Relaxed structures: I4/mcm W2B(001) on Pnma CaSnO3(010)

1 cell of W2B(001) on 1 of CaSnO3(010), with [100] along [001]; the film is strained by +2.5% and −0.6% in the plane and −0.4% along its normal. The learned potential PET-MAD placed the film on the substrate, for up to three pairs of terminations. DFT then relaxed up to 6 Å on each side of the interface, with the rest of the substrate held and the rest of the film rigid, and the same atoms of each slab alone.

The interface (10 B, 10 Ca, 30 O, 10 Sn and 20 W atoms), relaxed in r2SCAN+rVV10:
80
Lattice="5.5101 0 0 0 5.6828 0 0 0 44.8" pbc="T T F"
O 3.226 2.615 7.125
O 5.038 5.455 7.127
Ca 2.883 0.353 7.315
Ca 5.385 3.196 7.315
O 1.038 1.751 8.691
O 1.718 4.591 8.692
Sn 0.018 0.011 9.083
Sn 2.738 2.852 9.082
O 3.804 1.102 9.504
O 4.463 3.944 9.504
O 0.571 0.222 11.057
Ca 5.439 2.531 11.071
O 2.184 3.063 11.057
Ca 2.826 5.372 11.071
O 3.842 1.141 12.6
O 4.423 3.982 12.6
Sn 0 0 13.026
Sn 2.755 2.841 13.026
O 1.087 1.7 13.451
O 1.668 4.542 13.451
Ca 2.678 0.306 14.997
O 3.325 2.624 14.997
Ca 0.077 3.147 14.997
O 4.94 5.465 14.997
O 1.087 1.7 16.543
O 1.668 4.542 16.543
Sn 0 0 16.968
Sn 2.755 2.841 16.968
O 3.842 1.141 17.394
O 4.423 3.982 17.394
O 0.57 0.218 18.94
Ca 5.433 2.535 18.94
O 2.185 3.059 18.94
Ca 2.832 5.377 18.94
O 3.828 1.129 20.505
O 4.433 3.979 20.502
Sn 5.502 0.011 20.918
Sn 2.766 2.847 20.915
O 1.083 1.715 21.251
O 1.666 4.549 21.262
Ca 2.688 0.292 22.744
Ca 0.085 3.164 22.753
O 3.39 2.624 22.919
O 4.895 5.466 22.939
O 1.203 1.619 24.073
O 1.572 4.448 24.13
Sn 0.221 0.089 24.89
Sn 2.572 2.872 24.877
O 5.132 3.407 26.332
O 3.295 5.1 26.358
W 3.252 3.236 27.516
W 5.165 5.258 27.525
W 2.364 0.459 27.68
W 0.537 2.359 27.669
B 4.21 1.407 28.707
B 1.454 4.245 28.677
W 0.524 0.414 29.93
W 2.387 2.392 29.928
W 5.144 3.289 29.91
W 3.281 5.198 29.91
B 4.21 1.403 31.059
B 1.456 4.244 31.187
W 2.401 0.453 32.279
W 0.511 2.352 32.28
W 3.307 3.265 32.301
W 5.115 5.221 32.302
B 1.457 4.244 33.318
B 4.213 1.403 33.557
W 0.537 0.406 34.648
W 2.375 2.397 34.649
W 5.166 3.287 34.647
W 3.257 5.203 34.65
B 4.212 1.402 35.732
B 1.458 4.241 35.823
W 2.405 0.417 36.99
W 0.514 2.385 36.987
W 3.268 3.259 36.989
W 5.157 5.228 36.987
B 4.213 1.403 37.671
B 1.457 4.241 37.701

The strained slab of I4/mcm W2B(001) alone (10 B and 20 W atoms), relaxed in r2SCAN+rVV10:
30
Lattice="5.5101 0 0 0 5.6828 0 0 0 24" pbc="T T F"
W 2.514 0.509 6.974
W 0.414 2.272 6.975
W 3.344 3.172 6.978
W 5.094 5.293 6.978
B 1.464 4.232 7.772
B 4.219 1.391 8.258
W 5.208 3.288 9.247
W 3.229 5.177 9.247
W 0.562 0.359 9.253
W 2.366 2.423 9.253
B 4.219 1.391 10.308
B 1.464 4.232 10.588
W 2.427 0.457 11.624
W 0.501 2.325 11.624
W 3.323 3.231 11.625
W 5.114 5.233 11.624
B 1.464 4.232 12.653
B 4.22 1.391 12.892
W 0.544 0.395 13.983
W 2.382 2.385 13.985
W 5.173 3.275 13.982
W 3.264 5.192 13.985
B 4.219 1.39 15.067
B 1.465 4.23 15.158
W 2.412 0.406 16.325
W 0.521 2.374 16.322
W 3.275 3.247 16.324
W 5.164 5.217 16.323
B 4.22 1.392 17.007
B 1.464 4.229 17.036

The interface (10 B, 10 Ca, 30 O, 10 Sn and 20 W atoms), relaxed in r2SCAN+rVV10:
80
Lattice="5.5101 0 0 0 5.6828 0 0 0 44.8" pbc="T T F"
O 3.226 2.615 7.16
O 5.038 5.455 7.162
Ca 2.883 0.353 7.35
Ca 5.385 3.196 7.35
O 1.038 1.751 8.726
O 1.718 4.591 8.727
Sn 0.018 0.011 9.118
Sn 2.738 2.852 9.117
O 3.804 1.102 9.539
O 4.463 3.944 9.539
O 0.571 0.222 11.092
Ca 5.439 2.531 11.106
O 2.184 3.063 11.092
Ca 2.826 5.372 11.106
O 3.842 1.141 12.635
O 4.423 3.982 12.635
Sn 0 0 13.06
Sn 2.755 2.841 13.06
O 1.087 1.7 13.486
O 1.668 4.542 13.486
Ca 2.678 0.306 15.032
O 3.325 2.624 15.032
Ca 0.077 3.147 15.032
O 4.94 5.465 15.032
O 1.087 1.7 16.578
O 1.668 4.542 16.578
Sn 0 0 17.003
Sn 2.755 2.841 17.003
O 3.842 1.141 17.429
O 4.423 3.982 17.429
O 0.57 0.218 18.974
Ca 5.433 2.535 18.974
O 2.185 3.059 18.974
Ca 2.832 5.377 18.974
O 3.841 1.139 20.538
O 4.438 3.996 20.544
Sn 2.762 2.859 20.939
Sn 0.012 0.021 20.957
O 1.075 1.741 21.291
O 1.695 4.582 21.283
Ca 2.741 0.325 22.804
Ca 0.067 3.183 22.832
O 3.381 2.62 22.902
O 4.952 5.478 22.99
O 1.175 1.667 24.139
O 1.67 4.483 24.122
Sn 2.638 2.877 24.817
Sn 0.228 0.07 24.92
O 3.681 1.027 25.346
O 4.564 3.562 25.352
B 2.29 4.638 26.819
W 3.337 0.834 27.22
W 4.274 3.771 27.238
W 1.532 2.775 27.643
W 0.588 5.631 27.651
B 5.095 1.888 28.548
B 2.474 4.711 28.644
W 3.357 2.844 29.805
W 4.211 5.679 29.812
W 1.502 0.9 29.893
W 0.588 3.752 29.861
B 5.169 1.846 30.956
B 2.427 4.677 31.143
W 3.389 0.908 32.198
W 1.458 2.763 32.202
W 4.284 3.666 32.2
W 0.552 5.682 32.199
B 2.422 4.675 33.23
B 5.177 1.832 33.49
W 1.501 0.834 34.578
W 3.339 2.829 34.578
W 0.625 3.713 34.571
W 4.217 5.636 34.575
B 5.177 1.832 35.678
B 2.421 4.673 35.785
W 3.417 0.811 36.9
W 1.433 2.848 36.895
W 4.217 3.67 36.885
W 0.626 5.676 36.887
B 2.419 4.67 37.645

The strained slab of I4/mcm W2B(001) alone (10 B and 20 W atoms), relaxed in r2SCAN+rVV10:
30
Lattice="5.5101 0 0 0 5.6828 0 0 0 24" pbc="T T F"
B 2.545 4.814 6.564
W 0.73 0.129 7.331
W 3.554 0.974 7.314
W 1.537 2.971 7.316
W 4.36 3.816 7.331
B 2.545 4.814 8.413
B 5.3 1.972 8.558
W 4.329 0.082 9.633
W 1.635 0.956 9.633
W 3.456 2.989 9.633
W 0.761 3.862 9.635
B 5.301 1.973 10.694
B 2.544 4.814 10.988
W 0.676 0.137 11.998
W 3.513 1.046 11.996
W 1.582 2.901 12.001
W 4.408 3.804 11.999
B 2.546 4.813 13.029
B 5.301 1.97 13.288
W 4.341 0.092 14.374
W 1.625 0.972 14.377
W 3.463 2.967 14.377
W 0.749 3.852 14.37
B 5.301 1.97 15.476
B 2.545 4.811 15.584
W 0.75 0.131 16.686
W 3.541 0.949 16.698
W 1.557 2.986 16.694
W 4.341 3.808 16.684
B 2.543 4.808 17.443
